Relaxed surfaces of PbO2 (P21/c)

Miller indices refer to the conventional cell with roughly a = 8.5 Å, b = 5.0 Å, c = 6.0 Å, beta = 102.6°. A slab's termination, or an adsorbate's site, needn't be the most stable one. Unless it was free, the lattice is the bulk crystal's, which may come from another functional.

A (111) slab (48 O and 24 Pb atoms), relaxed in r2SCAN with the first 25 atoms held:
72
Lattice="7.8027 0 0 1.7646 9.7178 0 0 0 27.3408" pbc="T T F"
O 4.838 2.517 11.298
O 3.325 5.54 11.681
O 5.138 9.662 11.829
O 2.113 8.587 12.033
Pb 5.383 0.695 12.446
Pb 1.471 0.689 12.456
O 1.897 2.827 12.451
O 7.281 1.611 12.789
Pb 3.843 3.737 12.801
Pb 7.745 3.737 12.801
O 8.209 5.863 12.812
Pb 6.216 6.785 13.145
O 5.79 4.647 13.15
Pb 2.304 6.779 13.156
O 7.338 8.605 13.568
O 4.313 7.53 13.772
O 4.362 1.934 13.92
O 2.849 4.957 14.304
O 1.629 0.523 14.579
O 7.919 3.547 14.962
O 1.929 7.668 15.11
O 6.707 6.593 15.314
O 6.491 0.833 15.732
Pb 3.939 8.42 15.727
Pb 7.83 8.413 15.737
O 1.211 5.379 6.896
O 7.919 5.024 7.318
O 0.396 2.095 7.478
O 7.238 1.104 7.59
O 1.746 9.594 7.735
O 6.865 7.736 8.598
O 3.302 1.156 8.985
O 3.012 3.892 8.953
O 5.327 4.991 9.037
Pb 5.095 2.588 9.099
Pb 1.504 2.529 9.346
O 3.672 7.967 9.326
Pb 3.494 5.876 9.607
Pb 7.165 5.884 9.639
O 1.415 6.597 9.719
Pb 9.375 8.741 9.821
Pb 5.568 8.94 9.766
O 5.804 0.039 10.411
O 0.803 0.889 10.384
O 7.821 3.947 10.446
O 6.009 7.016 11.071
Pb 0.65 1.777 16.061
Pb 4.548 1.832 16.074
O 5.023 3.959 16.134
O 5.838 9.345 16.345
O 2.589 2.702 16.363
Pb 3.066 4.85 16.428
Pb 6.951 4.788 16.455
O 1.131 5.634 16.854
O 4.098 6.735 17.019
O 2.869 9.672 17.192
O 7.536 2.963 17.575
O 7.948 8.084 17.886
O 4.63 1.805 18.236
O 6.697 5.506 18.511
O 3.078 4.79 18.608
Pb 6.664 9.537 18.773
Pb 8.79 6.026 18.935
Pb 4.637 6.445 19.241
Pb 2.598 9.454 19.284
O 4.834 8.795 19.472
Pb 6.986 2.876 19.729
O 2.414 7.399 19.737
O 1.198 1.708 19.832
O 6.634 0.361 19.883
Pb 2.826 3.183 20.179
O 0.952 4.45 20.328

A (11-1) slab (72 O and 36 Pb atoms), relaxed in r2SCAN:
108
Lattice="7.8027 0 0 -1.5019 17.4247 0 0 0 25.3995" pbc="T T F"
Pb 5.105 1.585 7.075
Pb 0.88 1.483 7.205
O 7.171 3.063 7.376
O 6.825 0.323 7.555
O 2.659 9.178 7.707
O 0.809 6.117 7.772
O 3.932 9.156 7.768
O 4.672 14.579 7.885
O 2.031 10.894 8.076
O 0.8 10.926 8.42
Pb -0.976 13.479 8.385
O 1.372 14.38 8.421
O 5.526 5.571 8.537
O 2.82 17.192 8.535
Pb -0.271 4.584 8.76
O 6.977 8.535 8.784
O 4.611 2.742 8.905
Pb 3.176 13.457 8.907
O 4.895 12.125 9.104
Pb 4.829 16.368 9.112
O 1.829 3.664 9.171
Pb 3.666 4.67 9.18
Pb 5.192 7.625 9.227
O -0.938 15.566 9.205
O 1.445 0.839 9.276
Pb 1.06 7.577 9.25
O 3.19 6.753 9.365
Pb 1.067 16.383 9.38
O 7.231 3.156 10.433
O 3.579 14.949 10.406
O 0.247 5.972 10.478
O 2.551 12.072 10.514
O 1.587 9.091 10.656
O -0.391 13.012 10.679
O 6.345 0.342 10.755
Pb 0.612 11.104 10.818
Pb 5.304 2.235 10.87
Pb 1.385 2.279 10.875
Pb 4.505 11.208 10.934
O 4.352 4.263 11.152
O 6.431 10.21 11.164
O 5.465 7.204 11.337
O 3.357 1.455 11.419
O 1.042 15.977 11.444
O 4.031 9.587 12.215
O 5.697 15.375 12.222
Pb -0.205 14.42 12.317
O 2.559 6.685 12.401
O 0.946 0.899 12.485
O 1.583 3.79 12.487
O 4.717 12.646 12.455
Pb 3.63 14.551 12.499
Pb 0.579 5.723 12.56
Pb 4.468 5.76 12.654
Pb 6.048 8.754 12.746
Pb 2.135 8.791 12.839
O 5.8 1.867 12.945
O 1.131 10.723 12.912
O 1.768 13.614 12.915
Pb 5.385 17.387 12.9
O 0.155 7.828 12.999
Pb 2.919 0.093 13.083
O 6.485 4.926 13.184
O 3.318 16.563 13.178
O -0.643 13.058 13.98
O 0.17 15.961 13.955
O 5.052 7.309 14.063
O 4.085 4.303 14.235
O 6.164 10.25 14.247
Pb 6.012 3.306 14.465
Pb 1.329 12.234 14.525
Pb 5.213 12.278 14.529
Pb 2.102 3.409 14.581
O 4.171 14.171 14.644
O 3.105 1.502 14.72
O 1.127 5.422 14.744
O 0.162 2.441 14.885
O 2.466 8.541 14.922
O 3.285 11.357 14.967
O 5.435 16.989 14.993
O -0.476 7.76 16.034
Pb 0.145 15.555 16.019
Pb 1.653 6.937 16.149
O 1.268 13.674 16.123
Pb 5.324 6.889 16.173
Pb 6.85 9.844 16.22
O 0.885 10.849 16.229
O 2.15 16.372 16.195
O 5.622 2.388 16.295
Pb 4.186 15.57 16.288
Pb 7.34 1.056 16.492
O 5.906 11.771 16.494
O 3.54 5.978 16.616
Pb 2.985 9.93 16.639
O 4.991 8.942 16.863
O 6.195 14.746 16.865
O 1.341 0.133 16.978
Pb 3.69 1.035 17.015
O 1.914 3.588 16.98
O 0.683 3.619 17.324
O 4.343 17.359 17.514
O 6.584 5.357 17.631
O 1.904 8.396 17.627
O 0.054 5.336 17.692
O 3.691 14.19 17.845
O 3.345 11.45 18.023
Pb 1.833 13.03 18.195
Pb 5.411 12.928 18.324

A (21-1) slab (48 O and 24 Pb atoms), relaxed in r2SCAN with the first 28 atoms held:
72
Lattice="7.8027 0 0 -0.058 10.5291 0 0 0 26.3149" pbc="T T F"
Pb 1.386 4.72 10.965
Pb 5.287 4.72 10.965
O 0.223 0.105 11.138
Pb 0.54 8.491 11.276
Pb 4.451 8.484 11.266
O 6.282 2.882 11.572
O 3.341 4.07 11.692
O 1.56 6.673 11.911
O 6.444 7.845 12.01
O 4.943 10.443 12.215
O 2.423 1.356 12.743
O 0.922 3.954 12.949
O 5.806 5.127 13.048
O 4.025 7.73 13.267
O 1.084 8.918 13.386
Pb 2.915 3.316 13.692
Pb 6.826 3.309 13.683
O 7.201 1.165 13.821
Pb 2.079 7.08 13.994
Pb 5.98 7.08 13.994
O 4.817 2.465 14.166
Pb 1.301 0.315 14.295
Pb 5.192 0.322 14.304
O 3.073 5.242 14.601
O 0.132 6.43 14.721
O 6.155 9.033 14.939
O 3.236 10.205 15.038
O 1.792 2.274 15.244
O 2.393 3.019 7.011
O 7.375 4.312 7.275
Pb 5.276 9.176 7.528
Pb 1.28 9.269 7.496
O 5.662 6.962 7.591
O 3.243 8.173 7.672
Pb 4.417 2.459 7.76
Pb 0.68 2.578 8.014
Pb 7.487 6.064 8.324
Pb 3.723 6.223 8.367
O 1.783 0.572 8.524
O 6.68 1.596 8.535
O 4.686 4.396 8.845
O 1.797 5.537 8.92
O 0.259 8.025 9.065
O 5.458 9.498 9.672
O 4.162 1.611 9.838
O 1.236 2.804 10.077
O 7.21 5.367 10.299
O 4.303 6.58 10.377
Pb 2.276 0.934 10.632
Pb 6.114 0.947 10.588
O 2.526 9.271 10.703
O 7.065 3.681 15.731
O 5.524 6.401 16.112
O 2.585 7.513 16.055
O 0.805 10.086 16.299
O 5.717 0.767 16.491
Pb 3.59 5.646 16.706
Pb 7.545 5.574 16.75
Pb 2.739 9.488 17.014
O 3.972 3.52 17.135
Pb 6.674 9.409 17.139
Pb 5.935 2.702 17.292
O 1.682 4.78 17.329
Pb 2.022 2.494 17.36
O 3.086 0.761 18.048
O 6.511 4.479 18.263
O -0.008 1.797 18.593
O 0.45 7.142 18.586
O 3.969 8.22 18.594
O 3.449 7.047 18.72
O 1.55 7.746 18.673
O 7.771 0.539 18.905

A (011) slab (36 O and 18 Pb atoms), relaxed in r2SCAN with the first 20 atoms held:
54
Lattice="7.8027 0 0 -1.4439 8.3923 0 0 0 25.5281" pbc="T T F"
O 7.501 1.159 10.719
O 3.557 3.06 11.009
O -0.233 6.619 11.548
O 4.769 0.118 11.877
O 0.979 3.677 12.416
Pb -0.143 1.836 12.738
Pb 3.748 1.834 12.75
O 4.838 5.578 12.706
O 1.85 0.858 12.792
O 5.757 2.767 13.024
O 1.897 6.314 13.646
Pb -0.058 7.288 13.612
Pb 3.843 7.288 13.612
O 5.79 8.263 13.578
O 3.373 3.417 14.201
O -0.522 5.327 14.433
O 4.293 0.607 14.519
Pb 1.471 4.348 14.487
Pb 5.383 4.35 14.475
O 0.348 2.508 14.809
O 5.515 3.637 7.661
O 0.361 0.781 8.087
O 1.71 6.771 8.215
O 4.43 3.986 8.356
O 0.565 6.281 8.745
O 5.013 1.164 8.833
Pb 6.947 2.307 8.885
Pb 3.009 2.271 9.01
O 1.159 3.408 9.118
O 5.088 6.794 9.723
Pb 3.073 7.74 9.831
Pb -0.787 7.882 9.771
O 2.605 0.459 10.033
O 6.616 3.978 10.358
Pb 0.809 4.883 10.68
Pb 4.748 4.879 10.716
O 2.754 5.774 10.708
O 4.424 6.118 15.348
O 0.145 8.09 15.571
O 5.423 3.219 16.345
Pb 4.42 1.319 16.451
O 1.641 5.122 16.602
Pb 0.633 1.371 16.67
O 6.429 0.483 16.82
O 2.667 2.309 17.01
Pb 0.627 6.867 17.231
Pb 4.632 6.849 17.352
O 2.62 7.832 17.458
O 6.567 5.783 17.581
O 0.167 2.939 17.987
O 1.142 0.003 18.261
Pb 2.154 3.888 18.477
Pb 5.967 3.854 18.462
O 4.029 5.315 18.556

A (211) slab (48 O and 24 Pb atoms), relaxed in r2SCAN:
72
Lattice="7.8027 0 0 -2.8297 12.1623 0 0 0 24.6098" pbc="T T F"
Pb 0.869 0.72 7.165
Pb 4.575 0.772 7.21
O 2.694 1.953 7.426
O 2.415 8.565 7.362
O 1.347 7.75 7.575
O 5.172 2.92 7.808
O 2.139 9.841 7.777
O -1.153 5.684 7.867
O -0.895 11.181 7.924
Pb 3.308 3.678 8.548
Pb -0.806 3.787 8.647
O 1.291 4.469 8.654
O 3.658 5.786 8.742
O -0.144 1.797 8.898
O 5.216 8.696 8.917
O 4.673 0.109 9.282
Pb 1.635 6.5 9.402
Pb 5.562 6.691 9.379
Pb -1.42 10.277 9.692
Pb 2.667 10.299 9.879
O 4.497 11.265 10.136
O -0.223 7.202 10.25
O 5.931 4.549 10.3
O 2.623 8.225 10.374
O 3.265 2.888 10.509
O 1.894 0.159 10.576
Pb -0.007 1.065 10.985
Pb 3.84 0.871 11.137
O 2.168 5.744 11.438
O 0.401 3.123 11.524
O 5.155 6.927 11.538
O 5.798 1.729 11.628
O 1.594 10.999 11.628
O -1.196 9.555 11.689
Pb 2.315 3.771 12.273
Pb 6.195 3.818 12.27
Pb 3.257 7.425 12.34
Pb -0.666 7.472 12.337
O 2.845 1.689 12.921
O 0.054 0.244 12.981
O 3.653 9.514 12.982
O 4.296 4.317 13.072
O 1.248 8.121 13.086
O -0.519 5.499 13.172
Pb -2.192 10.372 13.473
Pb 1.656 10.179 13.625
O -0.246 11.084 14.034
O -1.617 8.356 14.101
O 6.829 3.019 14.236
O 3.52 6.695 14.309
O 1.872 4.041 14.36
O 2.124 12.141 14.473
Pb 6.785 0.944 14.731
Pb 3.069 0.967 14.917
Pb 3.889 4.552 15.231
Pb 0.014 4.743 15.207
O 4.778 11.134 15.328
O 4.235 2.547 15.693
O 1.793 9.447 15.712
O 5.794 5.458 15.868
O 0.357 6.774 15.956
Pb 2.454 7.456 15.963
Pb -1.66 7.565 16.062
O 2.544 0.063 16.686
O 2.801 5.559 16.743
O 7.313 1.403 16.833
O 4.279 8.323 16.802
O 0.302 3.494 17.035
O 7.037 2.679 17.248
O -1.045 9.29 17.184
Pb 0.779 10.523 17.445
Pb 4.876 10.471 17.4

A (111) slab (48 O and 24 Pb atoms), relaxed in r2SCAN with the first 31 atoms held:
72
Lattice="7.8027 0 0 1.7646 9.7178 0 0 0 27.1613" pbc="T T F"
O 3.325 5.54 11.15
O 5.138 9.662 11.298
O 2.113 8.587 11.502
Pb 1.471 0.689 11.925
Pb 5.383 0.695 11.914
O 1.897 2.827 11.92
O 7.281 1.611 12.258
Pb 3.843 3.737 12.269
Pb 7.745 3.737 12.269
O 8.209 5.863 12.281
O 5.79 4.647 12.619
Pb 2.304 6.779 12.624
Pb 6.216 6.785 12.614
O 7.338 8.605 13.037
O 4.313 7.53 13.241
O 4.362 1.934 13.389
O 2.849 4.957 13.772
O 1.629 0.523 14.047
O 7.919 3.547 14.431
O 1.929 7.668 14.579
O 6.707 6.593 14.783
O 6.491 0.833 15.201
Pb 3.939 8.42 15.196
Pb 7.83 8.413 15.206
O 5.837 9.335 15.539
Pb 0.635 1.744 15.55
Pb 4.536 1.744 15.55
O 5 3.87 15.562
O 2.581 2.654 15.9
Pb 3.007 4.792 15.895
Pb 6.898 4.785 15.905
O 6.872 0.294 7.462
O 7.867 4.26 7.49
O 6.774 1.602 7.7
O 6.61 7.516 7.878
O 3.535 0.841 8.175
O 5.07 4.754 8.454
Pb 4.685 2.523 8.648
Pb 0.79 2.771 8.737
O 2.737 3.631 8.72
Pb 7.052 5.722 8.84
O 3.617 7.883 8.806
Pb 3.267 5.741 9.043
O 1.296 6.6 9.124
Pb 1.616 8.775 9.267
Pb 5.594 8.759 9.263
O 1.003 0.938 9.722
O 7.554 9.563 10.003
O 7.536 3.976 10.159
O 6.019 6.902 10.485
O 4.831 2.54 10.778
O 4.103 6.656 16.372
O 1.101 5.473 16.633
O 3.002 9.71 16.723
O 7.418 2.925 17.078
O 8.114 8.158 17.286
O 4.603 1.408 17.794
O 6.475 5.543 17.974
O 3.486 4.665 18.108
Pb 4.64 6.493 18.446
Pb 8.55 6.303 18.64
Pb 7.118 9.325 18.737
Pb 3.013 9.48 18.834
O 5.049 8.603 18.854
Pb 3.655 2.831 19.139
O 2.699 7.308 19.083
Pb 7.406 2.929 19.21
O 7.142 0.731 19.327
O 1.82 1.789 19.423
O 0.926 4.468 19.703
O 7.57 7.663 19.932
O 5.484 3.235 20.095

A (013) slab (72 O and 36 Pb atoms), relaxed in r2SCAN:
108
Lattice="8.5156 0 0 1.323 16.1061 0 0 0 25.2132" pbc="T T F"
O 3.629 15.387 7.187
Pb 3.351 4.629 7.386
O 7.464 4.871 7.381
O 0.227 1.756 7.528
O 6.307 9.704 7.464
O 4.405 11.795 7.541
O 6.604 5.79 7.762
O 3.086 9.205 7.861
Pb 4.415 13.711 8.04
O 4.96 3.34 8.103
Pb 7.063 2.739 8.24
Pb 7.909 10.585 8.326
O 9.088 14.863 8.291
O 1.07 11.697 8.363
Pb 0.889 0.046 8.59
O 8.545 8.55 8.689
Pb 1.973 7.751 8.785
O 3.443 6.215 8.916
Pb 4.698 10.102 8.913
O 5.862 1.054 9.018
O 2.406 3.377 8.999
O 5.92 14.321 9.422
O 0.654 6.066 9.459
Pb 4.027 2.022 9.568
Pb 7.201 7.048 9.656
O 6.463 11.22 9.759
O 3.098 13.946 9.789
O 2.703 0.441 9.881
O 5.364 8.206 9.945
Pb 7.876 15.283 9.926
O 7.791 3.394 10.146
Pb 1.761 12.297 10.316
O 8.393 0.318 10.51
Pb 1.209 4.294 10.553
O 3.486 11.011 10.578
O 5.956 5.598 10.777
O 2.497 8.143 10.798
O 8.464 13.379 10.843
Pb 4.124 6.679 10.989
O 8.978 10.682 11.149
Pb 4.671 14.816 11.188
O 4.768 2.814 11.37
O 7.799 7.898 11.629
O 6.555 15.877 11.57
O 2.88 5.08 11.674
Pb 7.158 11.86 11.684
O 1.827 2.542 11.796
Pb 6.594 3.887 11.932
O 5.32 12.987 12.065
Pb 1.115 8.915 12.208
O 8.454 4.877 12.291
Pb 0.55 0.942 12.449
O 5.855 10.291 12.443
O 2.36 12.767 12.453
O 7.207 2.01 12.771
Pb 3.997 11.359 12.764
O 3.51 15.641 12.76
O 4.609 7.424 12.923
Pb 3.431 3.386 13.005
O 9.065 15.42 13.148
Pb 6.468 8.414 13.282
O 2.72 9.759 13.417
Pb 5.904 0.44 13.529
O 1.667 7.221 13.539
O 5.263 4.403 13.584
O 7.83 12.53 13.644
O 8.294 9.487 13.843
Pb 1.198 13.591 14.025
O 4.084 1.619 14.064
Pb 8.938 5.622 14.225
O 2.05 4.158 14.415
O 7.106 6.703 14.437
O 5.921 15.028 14.37
O 1.061 1.29 14.635
Pb 3.338 8.007 14.66
O 4.67 11.983 14.703
Pb 2.786 0.004 14.897
O 5.271 8.907 15.067
O 7.698 4.095 15.268
O 1.843 11.86 15.332
Pb 6.509 13.124 15.287
O 2.772 14.461 15.424
O 6.599 1.081 15.454
Pb 5.861 5.252 15.557
Pb 9.036 10.279 15.645
O 3.893 6.235 15.754
O 8.465 14.086 15.791
O 2.14 8.924 16.214
O 7.2 11.247 16.195
Pb 8.364 2.199 16.3
O 1.104 6.086 16.297
Pb 2.573 4.55 16.429
O 4.517 3.751 16.525
Pb 3.658 12.255 16.623
O 3.476 0.604 16.85
Pb 5.153 1.716 16.888
O 5.297 13.544 16.923
Pb 6 9.561 16.973
O 8.102 8.961 17.11
Pb 1.455 14.696 17.173
O 1.461 3.096 17.353
O 6.459 6.511 17.451
O 0.142 0.505 17.672
O 6.755 2.596 17.749
O 4.319 10.544 17.685
O 5.598 7.43 17.832
Pb 1.196 7.672 17.828
O 2.241 13.02 18.026

A (112) slab (60 O and 30 Pb atoms), relaxed in r2SCAN with the first 36 atoms held:
90
Lattice="9.8767 0 0 -3.9287 10.9796 0 0 0 25.3738" pbc="T T F"
Pb -1.655 5.713 10.728
Pb 5.504 3.643 11.005
Pb 2.787 1.573 11.281
O -2.444 9.519 11.799
Pb 8.927 2.039 11.868
O 6.748 2.075 11.862
O -0.556 4.139 11.868
O 4.651 7.756 11.982
O 4.026 0.05 12.118
O 6.527 5.234 12.082
O 1.947 5.706 12.222
O 4.448 10.89 12.186
Pb 2.273 10.96 12.152
O 3.823 3.184 12.322
O -0.846 6.801 12.436
Pb -0.453 8.901 12.435
O 1.726 8.864 12.442
O 1.042 1.421 12.505
Pb 5.687 9.366 13.023
Pb 2.97 7.296 13.299
Pb 0.252 5.227 13.575
O 8.826 2.192 14.093
O 4.213 5.729 14.156
Pb 6.392 5.692 14.163
O 6.786 7.792 14.162
O 6.045 0.43 14.276
Pb 3.667 3.633 14.446
O 1.492 3.703 14.412
O 3.992 8.887 14.376
O 5.842 3.564 14.48
O -0.588 9.359 14.516
O 1.288 6.837 14.616
O 3.12 1.538 14.736
Pb 0.941 1.575 14.73
O -3.381 10.454 14.73
O -1.493 5.074 14.799
O -1.772 5.491 6.799
O 2.666 1.966 7.041
O 5.399 3.638 6.999
O -0.231 9.639 7.028
O 0.27 8.379 7.144
Pb 0.153 5.392 7.339
O -0.354 3.263 7.414
O 0.838 10.481 7.366
O -0.002 0.097 7.558
Pb 7.38 3.552 7.579
O 4.234 7.898 7.711
O 3.39 8.945 7.704
O 6.786 1.43 7.774
Pb 4.58 1.846 7.777
O 2.083 5.372 7.788
Pb 0.984 1.802 8.313
Pb 4.2 10.966 8.737
Pb 1.448 8.821 9.082
O 2.203 0.37 9.526
O 0.028 5.792 9.48
O 7.163 4.142 9.635
O 6.989 7.216 9.681
Pb -2.427 9.366 9.665
O 9.136 1.595 9.798
O 5.349 9.439 9.841
O 4.516 2.079 9.889
Pb 4.769 7.303 9.856
O 1.751 3.082 9.992
O 4.279 5.185 10.034
O 2.56 7.319 10.041
O 2.472 10.481 9.997
Pb 2.077 5.192 10.09
O -0.405 8.732 10.164
Pb 7.019 1.991 15.383
Pb 4.357 0.001 15.707
Pb -2.288 8.957 15.936
O 6.422 5.848 16.423
Pb 3.961 9.264 16.431
O 8.146 0.403 16.563
O 3.52 4.227 16.553
O 1.766 9.371 16.604
O 5.404 1.542 16.696
Pb 1.172 7.315 16.672
O 0.79 2.075 16.818
Pb -1.454 5.221 16.892
O -0.986 7.363 16.9
O -1.173 10.399 16.98
O 7.914 3.198 17.195
O 3.268 7.258 17.169
O 5.837 8.738 17.186
O 0.65 5.288 17.43
Pb 4.726 5.674 17.777
Pb 2.036 3.483 17.927
Pb 9.027 1.494 18.19

A (10-1) slab (24 O and 12 Pb atoms), relaxed in r2SCAN:
36
Lattice="5.0034 0 0 0 9.2645 0 0 0 24.7064" pbc="T T F"
O 3.413 6.271 7.196
O 4.2 3.144 7.26
O 3.964 0.086 7.45
Pb 4.822 4.94 8.075
Pb 2.715 7.888 8.319
Pb 4.915 1.595 8.557
O 1.209 3.402 9.01
O 0.989 6.55 8.966
O 1.45 0.202 9.241
O 3.846 5.1 9.989
O 3.667 1.889 10.29
O 3.601 8.052 10.262
Pb 2.444 3.64 10.716
Pb 0.04 6.616 10.997
Pb 2.453 0.327 11.277
O 1.268 2.077 11.732
O 1.413 5.186 11.819
O 1.098 8.152 12.071
O 3.6 3.744 12.635
O 3.915 6.71 12.887
O 3.77 0.554 12.974
Pb 4.955 2.304 13.43
Pb 2.542 5.28 13.71
Pb 4.946 8.255 13.99
O 1.165 0.742 14.416
O 1.1 3.843 14.445
O 1.344 6.795 14.718
O 3.952 2.429 15.465
O 3.491 5.346 15.741
O 3.71 8.494 15.696
Pb 2.414 1.036 16.149
Pb 0.213 4.008 16.387
Pb 2.321 6.956 16.632
O 1.462 2.545 17.256
O 1.698 8.752 17.446
O 0.912 5.625 17.51

A (011) slab (36 O and 18 Pb atoms), relaxed in r2SCAN:
54
Lattice="7.8027 0 0 -1.4439 8.3923 0 0 0 25.4897" pbc="T T F"
O 0.088 0.721 7.227
O 4.077 4.021 7.73
O 5 1.256 8.019
O 0.079 6.083 8.022
Pb 6.938 2.213 8.283
Pb 3.015 2.36 8.287
O 1.08 3.274 8.362
O 2.603 0.346 8.721
O 4.943 6.812 8.8
Pb -0.857 7.746 8.804
Pb 3.099 7.844 9.072
O 6.462 3.875 9.477
Pb 4.538 4.852 9.68
Pb 0.625 4.952 9.731
O 2.577 5.88 9.692
O 7.446 0.993 9.972
O 3.526 2.984 10.277
O -0.328 6.657 10.7
O 4.719 0.135 11.072
O 0.863 3.71 11.499
O 4.79 5.58 11.704
O 1.866 0.85 11.91
Pb -0.115 1.8 11.938
Pb 3.738 1.82 12.047
O 5.769 2.707 12.145
O 1.913 6.322 12.69
Pb -0.058 7.288 12.745
Pb 3.843 7.288 12.745
O 5.774 8.254 12.8
O 3.362 3.477 13.345
Pb 5.393 4.365 13.443
Pb 1.443 4.385 13.552
O -0.538 5.334 13.58
O 4.341 0.604 13.785
O 0.464 2.475 13.991
O 4.412 6.049 14.417
O 0.212 7.919 14.79
O 5.605 3.2 15.213
O 1.684 5.191 15.518
O 6.554 0.304 15.798
Pb 0.703 1.232 15.759
Pb 4.592 1.332 15.81
O 2.669 2.309 16.013
Pb 4.588 6.733 16.417
Pb 0.741 6.83 16.685
O 2.744 7.764 16.69
O 6.527 5.839 16.768
O 0.248 2.91 17.128
Pb 6.116 3.824 17.202
Pb 2.192 3.971 17.207
O 1.249 0.102 17.468
O 4.131 4.928 17.471
O 5.054 2.163 17.759
O 1.24 5.463 18.262

A (10-2) slab (48 O and 24 Pb atoms), relaxed in r2SCAN:
72
Lattice="5.0034 0 0 0 16.7584 0 0 0 25.8065" pbc="T T F"
O 4.034 0.919 7.273
O 3.471 9.298 7.273
O 1.232 4.013 7.51
O 1.27 12.392 7.51
O 3.704 6.212 7.789
O 3.801 14.591 7.789
Pb 0.1 2.429 8.159
Pb 2.402 10.808 8.159
Pb 4.535 7.937 8.586
Pb 2.97 16.316 8.586
Pb 2.349 5.098 8.975
Pb 0.152 13.477 8.975
O 1.605 1.229 9.092
O 0.897 9.608 9.092
O 3.671 3.372 9.422
O 3.834 11.751 9.422
O 1.194 6.868 9.571
O 1.308 15.248 9.571
O 3.91 0.452 10.277
O 3.595 8.832 10.277
O 1.232 3.882 10.513
O 1.27 12.261 10.513
O 3.473 5.881 10.786
O 4.032 14.26 10.786
Pb 2.547 2.134 10.852
Pb 4.958 10.513 10.852
Pb 2.272 7.577 11.414
Pb 0.229 15.957 11.414
Pb 4.866 4.701 11.956
Pb 2.639 13.08 11.956
O 1.3 0.961 12.084
O 1.201 9.34 12.084
O 3.847 2.848 12.35
O 3.658 11.228 12.35
O 0.912 6.467 12.617
O 1.59 14.846 12.617
O 3.413 8.305 13.189
O 4.092 16.684 13.189
O 1.157 3.544 13.457
O 1.345 11.924 13.457
O 3.703 5.431 13.722
O 3.802 13.811 13.722
Pb 0.138 1.692 13.85
Pb 2.364 10.071 13.85
Pb 4.774 7.195 14.392
Pb 2.731 15.574 14.392
O 1.531 0.512 15.021
Pb 2.456 4.259 14.954
O 0.971 8.891 15.021
Pb 0.045 12.638 14.954
O 3.771 2.511 15.294
O 3.734 10.89 15.294
O 1.093 5.94 15.53
O 1.409 14.319 15.53
O 3.696 7.904 16.235
O 3.809 16.283 16.235
O 1.333 3.021 16.385
O 1.169 11.4 16.385
O 3.398 5.164 16.715
O 4.107 13.543 16.715
Pb 2.654 1.295 16.832
Pb 4.851 9.674 16.832
Pb 2.034 6.835 17.221
Pb 0.468 15.214 17.221
Pb 4.904 3.964 17.648
Pb 2.601 12.343 17.648
O 1.299 0.18 18.017
O 1.203 8.56 18.017
O 3.771 2.38 18.296
O 3.734 10.759 18.296
O 0.969 5.474 18.533
O 1.533 13.853 18.533

A (021) slab (60 O and 30 Pb atoms), relaxed in r2SCAN with the first 33 atoms held:
90
Lattice="8.5156 0 0 2.646 12.7053 0 0 0 25.5297" pbc="T T F"
O 1.193 0.659 10.711
Pb 8.516 3.941 10.79
O 7.323 7.222 10.868
O 4.397 6.717 11.043
O 9.208 12.168 11.205
Pb 5.359 2.717 11.323
O 1.292 5.632 11.284
Pb 3.818 8.84 11.421
O 6.661 4.449 11.809
O 6.103 11.245 11.825
Pb 9.177 7.61 11.94
O 3.735 3.974 12.054
O 3.177 10.77 12.07
Pb 6.02 6.38 12.458
O 8.547 9.588 12.595
Pb 4.48 12.502 12.556
O 9.146 3.051 12.674
O 5.442 8.502 12.836
O 2.516 7.997 13.011
Pb 9.839 11.279 13.089
O 6 1.855 13.168
O 3.074 1.35 13.343
O 7.885 6.801 13.505
O 8.484 0.264 13.583
Pb 6.682 10.055 13.622
Pb 2.495 3.472 13.721
O 4.78 5.878 14.124
O 7.984 11.787 14.109
Pb 7.854 2.242 14.239
O 1.854 5.403 14.369
O 5.058 11.312 14.354
Pb 4.697 1.012 14.758
Pb 3.157 7.135 14.856
O 5.374 2.901 6.642
O 4.306 2.345 6.957
O 2.736 9.538 7.123
O 6.17 9.473 7.292
Pb 9.498 5.949 7.364
O 5.904 6.62 7.703
O 8.757 7.9 7.988
Pb 4.474 10.374 8.029
O 0.645 1.111 8.053
Pb 6.082 4.635 8.116
O 2.847 5.922 8.347
O 8.947 11.974 8.508
Pb 9.816 9.721 8.649
O 5.758 12.102 8.63
O 8.075 4.808 8.818
Pb 6.769 8.131 8.91
Pb 2.4 1.412 9.15
O 2.93 10.996 9.395
Pb 7.87 0.268 9.57
O 4.775 3.913 9.556
O 1.879 3.405 9.766
O 5.043 9.173 9.75
O 7.977 9.739 9.762
Pb 7.373 11.749 10.081
O 7.177 2.288 10.192
O 4.206 1.196 10.334
Pb 3.13 5.19 10.258
O 1.957 8.436 10.384
O 7.096 4.176 14.974
O 10.466 10.351 14.985
O 4.06 3.129 15.169
O 1.123 2.779 15.282
Pb 8.501 5.784 15.403
O 7.474 9.213 15.397
O 4.418 8.66 15.744
O 6.625 1.365 15.822
Pb 5.256 4.741 15.956
Pb 3.871 10.764 16.017
O 9.936 7.556 16.22
O 0.875 0.139 16.327
O 6.665 6.389 16.554
Pb 9.241 9.671 16.645
O 3.581 0.767 16.657
O 3.749 6.07 16.691
Pb 6.225 8.441 16.923
Pb 1.814 2.053 17.126
O 9.252 4.883 17.157
Pb 7.576 0.169 17.394
O 8.482 11.713 17.369
O 5.487 10.419 17.468
O 2.411 10.625 17.644
O 4.569 3.445 17.936
Pb 2.034 6.251 18.12
O 7.952 8.796 18.098
O 3.305 3.581 18.198
Pb 6.579 12.099 18.376
O 8.615 1.63 18.453
